TaIr2B4 (Immm)

TaIr2B4 was derived from TaCo2B4 (Immm; itself a constructed crystal) by replacing Co by Ir.

The geometry is from r2SCAN (our DFT code, 500 eV cutoff) under symmetry constraints. Values from the hybrid HSE06 (our DFT code), PBEsol (our DFT code) and the machine-learned potential PET-OMat-S follow a separate relaxation.

Computing times, on virtual CPUs of a shared AMD EPYC server
Method | k-points | One run
r2SCAN (our DFT code) | 12×12×12 | 82 s on 1 CPU
PBEsol (our DFT code) | 12×12×12 | 42 s on 1 CPU
SCAN+rVV10 (VASP) | 12×12×12 | not given
LAK (VASP) | 12×12×12 | not given
HSE06 (our DFT code) | 10×10×10 | 50 s on 8 CPUs
PET-OMat-S | n/a | under 1 s on 1 CPU
One run is the wall time to compute the 7-atom cell from scratch, at fixed geometry with those k-points, plus any analysis of its bands, orbitals and charges, which differs between methods.

HSE06 tends to make a metal's bands too wide and its moments too large, so a GGA is often nearer to measurement. The density of states is a broadened average over interpolated bands, and can be 20% or more from the value at the Fermi level itself.

The crystal is orthorhombic (Immm). Its primitive cell in extended XYZ format, in Å:
7
Lattice="-3.2126 0 0 0 3.2978 0 1.6063 -1.6489 -6.4098" pbc="T T T"
B -1.606 1.649 -0.901
B 0 0 -5.508
B 0 1.649 -1.882
B -1.606 0 -4.528
Ir 0 1.649 -4.052
Ir -1.606 0 -2.357
Ta 0 0 0

At 0 K, r2SCAN finds no imaginary vibration at the zone centre.

Property | Method and value
Formation energy (eV/atom) | r2SCAN gives −0.397, HSE06 gives −0.481, PBEsol gives −0.419, PET-OMat-S gives −0.342
Volume per atom (Å³) | r2SCAN gives 9.70, HSE06 gives 9.61, PBEsol gives 9.61, PET-OMat-S gives 9.85
Bulk modulus (GPa) | PBEsol gives 338, PET-OMat-S gives 310
Density of states at E_F (states/eV per atom) | r2SCAN gives 0.17, HSE06 gives 0.15, PBEsol gives 0.18
Shear modulus (GPa) | PBEsol gives 158, PET-OMat-S gives 125
Debye temperature from elasticity (K) | PBEsol gives 507, PET-OMat-S gives 454
Highest phonon at Γ (cm⁻¹) | r2SCAN gives 760, HSE06 gives 774, PBEsol gives 767, PET-OMat-S gives 707

It has no band gap in r2SCAN, and the states at the Fermi level are mainly Ir d and Ta d. It has none in HSE06 either.